Relaxed surfaces of BaZrAl2O6 (P-1)

Miller indices refer to the conventional cell with roughly a = 5.7 Å, b = 5.7 Å, c = 10.3 Å, alpha = 100.0°, beta = 85.5°, gamma = 119.9°. A slab's termination, or an adsorbate's site, needn't be the most stable one. Unless it was free, the lattice is the bulk crystal's, which may come from another functional.

A (001) slab (4 Al, 2 Ba, 12 O and 2 Zr atoms), relaxed in r2SCAN:
20
Lattice="5.6767 0 0 -2.8334 4.9245 0 0 0 23.6227" pbc="T T F"
Ba 1.84 3.314 8.043
O 3.293 0.805 8.243
O 0.455 0.9 8.242
O -1.091 3.315 8.434
Al 1.847 0.066 8.918
Al 4.687 1.639 8.918
O 1.925 0.353 10.65
O 4.765 1.354 10.65
O 1.281 3.316 10.56
Zr 0.811 1.744 11.811
Zr 0.816 4.888 11.812
O 5.373 0.354 12.973
O 2.535 1.354 12.973
O 0.346 3.316 13.063
Al 5.451 0.069 14.705
Al 2.613 1.642 14.704
O 2.719 3.317 15.188
O 4.006 0.808 15.381
O 1.168 0.903 15.38
Ba -0.212 3.318 15.58

A (001) slab with F added as an adsorbate (4 Al, 2 Ba, 1 F, 12 O and 2 Zr atoms, net moment 1 μB), relaxed in r2SCAN with the first 11 atoms held:
21
Lattice="5.6767 0 0 -2.8334 4.9245 0 0 0 23.6227" pbc="T T F"
Ba 1.84 3.314 6.793
O 3.293 0.805 6.993
O 0.455 0.9 6.992
O -1.091 3.315 7.184
Al 1.847 0.066 7.668
Al 4.687 1.639 7.668
O 1.281 3.316 9.31
O 1.925 0.353 9.4
O 4.765 1.354 9.4
Zr 0.811 1.744 10.561
Zr 0.816 4.888 10.562
O 5.38 0.366 11.72
O 2.542 1.343 11.719
O 0.376 3.317 11.825
Al 5.48 0.146 13.442
Al 2.642 1.564 13.441
O 2.834 3.317 13.668
O 4.027 0.785 14.152
O 1.189 0.925 14.152
Ba -0.116 3.319 14.661
F 2.414 3.321 15.703

A (001) slab with F added as an adsorbate (4 Al, 2 Ba, 1 F, 12 O and 2 Zr atoms, net moment 1 μB), relaxed in r2SCAN with the first 11 atoms held:
21
Lattice="5.6767 0 0 -2.8334 4.9245 0 0 0 23.6227" pbc="T T F"
Ba 1.84 3.314 6.793
O 3.293 0.805 6.993
O 0.455 0.9 6.992
O -1.091 3.315 7.184
Al 1.847 0.066 7.668
Al 4.687 1.639 7.668
O 1.281 3.316 9.31
O 1.925 0.353 9.4
O 4.765 1.354 9.4
Zr 0.811 1.744 10.561
Zr 0.816 4.888 10.562
O 2.532 1.352 11.66
O 0.41 3.335 11.803
O 5.302 0.509 11.859
O 3.079 3.707 13.215
Al 2.66 1.981 13.273
Al -0.173 0.449 13.757
O 3.99 1.261 14.126
O 1.2 1.498 14.095
Ba -0.185 3.724 14.528
F 2.674 4.495 15.381

A (001) slab with F added as an adsorbate (4 Al, 2 Ba, 1 F, 12 O and 2 Zr atoms, net moment 1 μB), relaxed in r2SCAN with the first 11 atoms held:
21
Lattice="5.6767 0 0 -2.8334 4.9245 0 0 0 23.6227" pbc="T T F"
Ba 1.84 3.314 6.793
O 3.293 0.805 6.993
O 0.455 0.9 6.992
O -1.091 3.315 7.184
Al 1.847 0.066 7.668
Al 4.687 1.639 7.668
O 1.281 3.316 9.31
O 1.925 0.353 9.4
O 4.765 1.354 9.4
Zr 0.811 1.744 10.561
Zr 0.816 4.888 10.562
O 5.374 0.376 11.724
O 2.535 1.331 11.724
O 0.385 3.316 11.827
Al 5.482 0.145 13.444
Al 2.645 1.56 13.444
O 2.864 3.314 13.633
O 4.012 0.743 14.159
O 1.174 0.96 14.158
Ba -0.18 3.315 14.673
F 3.022 3.314 15.705

A (001) slab (4 Al, 2 Ba, 12 O and 2 Zr atoms), relaxed in HSE06+D4 with the first 11 atoms held:
20
Lattice="5.6767 0 0 -2.8334 4.9245 0 0 0 23.6227" pbc="T T F"
Ba 1.84 3.314 6.793
O 3.293 0.805 6.993
O 0.455 0.9 6.992
O -1.091 3.315 7.184
Al 1.847 0.066 7.668
Al 4.687 1.639 7.668
O 1.281 3.316 9.31
O 1.925 0.353 9.4
O 4.765 1.354 9.4
Zr 0.811 1.744 10.561
Zr 0.816 4.888 10.562
O 5.364 0.367 11.71
O 2.527 1.341 11.709
O 0.354 3.317 11.797
Al 5.446 0.068 13.436
Al 2.608 1.64 13.435
O 2.732 3.316 13.903
O 3.993 0.793 14.106
O 1.156 0.915 14.105
Ba -0.223 3.317 14.274

A (001) slab with F added as an adsorbate (4 Al, 2 Ba, 1 F, 12 O and 2 Zr atoms, net moment 1 μB), relaxed in HSE06+D4 with the first 11 atoms held:
21
Lattice="5.6767 0 0 -2.8334 4.9245 0 0 0 23.6227" pbc="T T F"
Ba 1.84 3.314 6.793
O 3.293 0.805 6.993
O 0.455 0.9 6.992
O -1.091 3.315 7.184
Al 1.847 0.066 7.668
Al 4.687 1.639 7.668
O 1.281 3.316 9.31
O 1.925 0.353 9.4
O 4.765 1.354 9.4
Zr 0.811 1.744 10.561
Zr 0.816 4.888 10.562
O 5.371 0.382 11.704
O 2.533 1.326 11.704
O 0.391 3.316 11.815
Al 5.482 0.147 13.418
Al 2.645 1.559 13.418
O 2.872 3.315 13.614
O 4.008 0.737 14.127
O 1.171 0.968 14.127
Ba -0.177 3.316 14.582
F 3.038 3.316 15.635
